Relaxed structures: P6/mmm TaB2(0001) on P63/mmc WB2(0001)

1 cell of TaB2(0001) on 1 of WB2(0001), with [2-1-10] along [11-20]; the film is strained by −2.5% and −2.5% in the plane and +2.4% along its normal. The learned potential PET-MAD placed the film on the substrate, for up to three pairs of terminations. DFT then relaxed up to 6 Å on each side of the interface, with the rest of the substrate held and the rest of the film rigid, and the same atoms of each slab alone.

The interface (16 B, 4 Ta and 4 W atoms), relaxed in r2SCAN+rVV10:
24
Lattice="3.0059 0 0 -1.5029 2.6031 0 0 0 40.32" pbc="T T F"
B 0.001 1.734 7.349
B -1.501 2.602 7.362
W 1.506 0.869 8.928
B 0 1.735 10.516
B 1.503 0.865 11.167
W 0 1.735 12.727
B 0 0 14.32
B 1.503 0.868 14.32
W 0 1.735 15.91
B 1.499 0.869 17.483
B -0.001 1.734 18.131
W 1.5 0.867 19.69
B -0.002 1.734 21.274
B 1.499 2.603 21.305
Ta 1.501 0.866 22.978
B 2.999 0.001 24.682
B -0.005 1.735 24.682
Ta 1.495 0.869 26.385
B 2.998 0.001 28.079
B -0.008 1.737 28.079
Ta 1.496 0.868 29.793
B 2.997 0.001 31.446
B -0.008 1.737 31.446
Ta 1.494 0.869 33.018

The strained slab of P6/mmm TaB2(0001) alone (8 B and 4 Ta atoms), relaxed in r2SCAN+rVV10:
12
Lattice="3.0059 0 0 -1.5029 2.6031 0 0 0 25.6" pbc="T T F"
B -0.004 1.732 6.996
B 1.497 2.6 6.997
Ta 1.498 0.865 8.674
B -0.006 1.733 10.323
B 1.499 2.599 10.323
Ta 1.498 0.865 12.005
B -0.005 1.732 13.7
B 1.498 2.6 13.7
Ta 1.499 0.864 15.413
B -0.005 1.733 17.066
B 1.497 2.599 17.066
Ta 1.496 0.865 18.638

The interface (16 B, 4 Ta and 4 W atoms), relaxed in r2SCAN+rVV10:
24
Lattice="3.0059 0 0 -1.5029 2.6031 0 0 0 40.32" pbc="T T F"
B 0.001 1.734 6.945
B -1.501 2.602 6.958
W 1.506 0.869 8.524
B 0 1.735 10.112
B 1.503 0.865 10.763
W 0 1.735 12.323
B 0 0 13.916
B 1.503 0.868 13.916
W -0.003 1.737 15.5
B 1.5 0.869 17.089
B -0.004 1.736 17.757
W 1.505 0.866 19.282
Ta 2.984 0.007 21.632
B -0.019 1.741 23.228
B 1.484 0.873 23.266
Ta 2.988 0.005 24.937
B 1.487 0.871 26.619
B -0.016 1.739 26.619
Ta 2.99 0.004 28.313
B 1.486 0.872 30.002
B -0.015 1.739 30.002
Ta 2.99 0.002 31.691
B 1.489 0.869 33.357
B -0.013 1.738 33.358

The strained slab of P6/mmm TaB2(0001) alone (8 B and 4 Ta atoms), relaxed in r2SCAN+rVV10:
12
Lattice="3.0059 0 0 -1.5029 2.6031 0 0 0 25.6" pbc="T T F"
Ta 1.498 2.6 6.978
B 1.496 0.866 8.527
B -0.003 1.731 8.527
Ta 1.498 2.6 10.21
B 1.498 0.865 11.9
B -0.005 1.732 11.9
Ta 1.498 2.6 13.595
B 1.497 0.865 15.283
B -0.004 1.732 15.283
Ta 1.498 2.598 16.972
B 1.5 0.862 18.638
B -0.002 1.731 18.639

The interface (16 B, 4 Ta and 4 W atoms), relaxed in r2SCAN+rVV10:
24
Lattice="3.0059 0 0 -1.5029 2.6031 0 0 0 40.32" pbc="T T F"
W 0.001 1.737 7.286
B 1.505 0.868 8.776
B 0 1.736 9.422
W 1.503 0.867 11.015
B 0 0 12.591
B 0 1.735 12.591
W 1.503 0.868 14.184
B -0.002 1.736 15.764
B 1.503 0.867 16.405
W 0.001 1.735 17.969
B 1.506 0.866 19.547
B -1.499 2.601 19.575
Ta 0.005 1.732 21.247
B 1.505 0.866 22.948
B -1.497 2.599 22.95
Ta 0.001 1.734 24.649
B 1.513 0.861 26.348
B -1.493 2.597 26.348
Ta 0.01 1.729 28.042
B 1.513 0.861 29.731
B -1.494 2.598 29.731
Ta 0.01 1.727 31.42
B 1.515 0.86 33.087
B -1.491 2.594 33.086
